Relaxed crystal structures

Ba8Y4CuW3O24 (I4/mmm), relaxed in r2SCAN+U+rVV10:
{"group": "I4/mmm", "cell": {"a": 8.35, "c": 17.008}, "sites": [["Ba", "16m", 0.2322, 0.2322, 0.1183], ["Y", "4c", 0, 0.5, 0], ["Y", "4e", 0, 0, 0.2576], ["Cu", "2a", 0, 0, 0], ["W", "2b", 0, 0, 0.5], ["W", "4d", 0, 0.5, 0.25], ["O", "4e", 0, 0, 0.1344], ["O", "4e", 0, 0, 0.3884], ["O", "8g", 0, 0.5, 0.1353], ["O", "8i", 0.2426, 0, 0], ["O", "8j", 0.269, 0.5, 0], ["O", "16n", 0, 0.2708, 0.2535]]}

Ra8Y4CuMo3O24 (I4/mmm), relaxed in r2SCAN+U+rVV10:
{"group": "I4/mmm", "cell": {"a": 8.417, "c": 17.199}, "sites": [["Ra", "16m", 0.2357, 0.2357, 0.1197], ["Y", "4c", 0, 0.5, 0], ["Y", "4e", 0, 0, 0.2578], ["Cu", "2a", 0, 0, 0], ["Mo", "2b", 0, 0, 0.5], ["Mo", "4d", 0, 0.5, 0.25], ["O", "4e", 0, 0, 0.1367], ["O", "4e", 0, 0, 0.3894], ["O", "8g", 0, 0.5, 0.136], ["O", "8i", 0.2434, 0, 0], ["O", "8j", 0.2702, 0.5, 0], ["O", "16n", 0, 0.2723, 0.2546]]}

Sr8Y4CuW3O24 (I4/mmm), relaxed in r2SCAN+U+rVV10:
{"group": "I4/mmm", "cell": {"a": 8.244, "c": 16.741}, "sites": [["Sr", "16m", 0.2216, 0.2216, 0.1149], ["Y", "4c", 0, 0.5, 0], ["Y", "4e", 0, 0, 0.2574], ["Cu", "2a", 0, 0, 0], ["W", "2b", 0, 0, 0.5], ["W", "4d", 0, 0.5, 0.25], ["O", "4e", 0, 0, 0.1307], ["O", "4e", 0, 0, 0.3871], ["O", "8g", 0, 0.5, 0.1341], ["O", "8i", 0.2408, 0, 0], ["O", "8j", 0.2672, 0.5, 0], ["O", "16n", 0, 0.269, 0.246]]}

Ra8Y4CuW3O24 (I4/mmm), relaxed in r2SCAN+U+rVV10:
{"group": "I4/mmm", "cell": {"a": 8.429, "c": 17.208}, "sites": [["Ra", "16m", 0.235, 0.235, 0.1195], ["Y", "4c", 0, 0.5, 0], ["Y", "4e", 0, 0, 0.2576], ["Cu", "2a", 0, 0, 0], ["W", "2b", 0, 0, 0.5], ["W", "4d", 0, 0.5, 0.25], ["O", "4e", 0, 0, 0.1365], ["O", "4e", 0, 0, 0.3892], ["O", "8g", 0, 0.5, 0.1362], ["O", "8i", 0.2437, 0, 0], ["O", "8j", 0.2702, 0.5, 0], ["O", "16n", 0, 0.2721, 0.2541]]}

Ba8Y4CuMo3O24 (I4/mmm), relaxed in r2SCAN+U+rVV10:
{"group": "I4/mmm", "cell": {"a": 8.337, "c": 17.001}, "sites": [["Ba", "16m", 0.233, 0.233, 0.1184], ["Y", "4c", 0, 0.5, 0], ["Y", "4e", 0, 0, 0.2579], ["Cu", "2a", 0, 0, 0], ["Mo", "2b", 0, 0, 0.5], ["Mo", "4d", 0, 0.5, 0.25], ["O", "4e", 0, 0, 0.1348], ["O", "4e", 0, 0, 0.3888], ["O", "8g", 0, 0.5, 0.1352], ["O", "8i", 0.2423, 0, 0], ["O", "8j", 0.269, 0.5, 0], ["O", "16n", 0, 0.2712, 0.2544]]}

Sr8Y4CuW3O24 (P-1), relaxed in r2SCAN+U+rVV10:
{"group": "P-1", "cell": {"a": 8.156, "b": 8.156, "c": 10.078, "alpha": 66.19, "beta": 66.01, "gamma": 89.59}, "sites": [["Cu", "1a", 0, 0, 0], ["W", "1e", 0.5, 0.5, 0], ["W", "2i", 0.2466, 0.7489, 0.4996], ["Y", "1d", 0.5, 0, 0], ["Y", "1c", 0, 0.5, 0], ["Y", "2i", 0.7348, 0.7337, 0.5275], ["Sr", "2i", 0.0871, 0.0944, 0.2409], ["Sr", "2i", 0.6405, 0.0848, 0.2428], ["Sr", "2i", 0.1083, 0.6489, 0.226], ["Sr", "2i", 0.646, 0.6468, 0.2333], ["O", "2i", 0.248, 0.0306, 0.9841], ["O", "2i", 0.9577, 0.2273, 0.0315], ["O", "2i", 0.8753, 0.8313, 0.276], ["O", "2i", 0.7586, 0.5654, 0.9339], ["O", "2i", 0.4536, 0.705, 0.0495], ["O", "2i", 0.4734, 0.3557, 0.2147], ["O", "2i", 0.4881, 0.7154, 0.4761], ["O", "2i", 0.2791, 0.9639, 0.5298], ["O", "2i", 0.156, 0.5892, 0.7276], ["O", "2i", 0.0006, 0.7794, 0.5375], ["O", "2i", 0.225, 0.5513, 0.4474], ["O", "2i", 0.3427, 0.9114, 0.2702]]}

Ba8Y4CuMo3O24 (I4/m), relaxed in r2SCAN+U+rVV10:
{"group": "I4/m", "cell": {"a": 8.317, "c": 17.047}, "sites": [["Ba", "16i", 0.2331, 0.2336, 0.1181], ["Y", "4c", 0, 0.5, 0], ["Y", "4e", 0, 0, 0.2579], ["Cu", "2a", 0, 0, 0], ["Mo", "2b", 0, 0, 0.5], ["Mo", "4d", 0, 0.5, 0.25], ["O", "4e", 0, 0, 0.1354], ["O", "4e", 0, 0, 0.3889], ["O", "8g", 0, 0.5, 0.1354], ["O", "8h", 0.2422, 0.0079, 0], ["O", "8h", 0.269, 0.4892, 0], ["O", "16i", 0.0287, 0.272, 0.2545]]}

Ba8Y4CuMo3O24 (I4/m), relaxed in HSE06:
{"group": "I4/m", "cell": {"a": 8.326, "c": 17.061}, "sites": [["Ba", "16i", 0.2322, 0.2328, 0.118], ["Y", "4c", 0, 0.5, 0], ["Y", "4e", 0, 0, 0.2584], ["Cu", "2a", 0, 0, 0], ["Mo", "2b", 0, 0, 0.5], ["Mo", "4d", 0, 0.5, 0.25], ["O", "4e", 0, 0, 0.1364], ["O", "4e", 0, 0, 0.3896], ["O", "8g", 0, 0.5, 0.1359], ["O", "8h", 0.2426, 0.0073, 0], ["O", "8h", 0.2702, 0.4899, 0], ["O", "16i", 0.0248, 0.2733, 0.2547]]}

Sr8Y4CuW3O24 (P-1), relaxed in HSE06:
{"group": "P-1", "cell": {"a": 8.174, "b": 8.17, "c": 10.104, "alpha": 66.25, "beta": 65.95, "gamma": 89.56}, "sites": [["Cu", "1a", 0, 0, 0], ["W", "1e", 0.5, 0.5, 0], ["W", "2i", 0.2467, 0.7492, 0.4994], ["Y", "1d", 0.5, 0, 0], ["Y", "1c", 0, 0.5, 0], ["Y", "2i", 0.7358, 0.7346, 0.5262], ["Sr", "2i", 0.088, 0.0957, 0.2395], ["Sr", "2i", 0.6411, 0.0869, 0.2422], ["Sr", "2i", 0.1096, 0.6483, 0.2256], ["Sr", "2i", 0.6475, 0.6486, 0.2338], ["O", "2i", 0.2498, 0.0308, 0.982], ["O", "2i", 0.9585, 0.2276, 0.0316], ["O", "2i", 0.8784, 0.8306, 0.2765], ["O", "2i", 0.7564, 0.5618, 0.9385], ["O", "2i", 0.4544, 0.705, 0.0481], ["O", "2i", 0.467, 0.3552, 0.2148], ["O", "2i", 0.4881, 0.7201, 0.4753], ["O", "2i", 0.2753, 0.9624, 0.5315], ["O", "2i", 0.1569, 0.5895, 0.7265], ["O", "2i", 0.0016, 0.7757, 0.5379], ["O", "2i", 0.2292, 0.5522, 0.4473], ["O", "2i", 0.3416, 0.9107, 0.2712]]}
